Relaxed crystal structures

Fe3RuOs4 (Amm2), relaxed in r2SCAN:
{"group": "Amm2", "cell": {"a": 4.236, "b": 5.404, "c": 9.091}, "sites": [["Ru", "2a", 0, 0, 0], ["Fe", "2a", 0, 0, 0.4948], ["Fe", "2b", 0.5, 0, 0.1672], ["Fe", "2b", 0.5, 0, 0.6695], ["Os", "4d", 0, 0.2528, 0.2428], ["Os", "4e", 0.5, 0.2436, 0.4173]]}
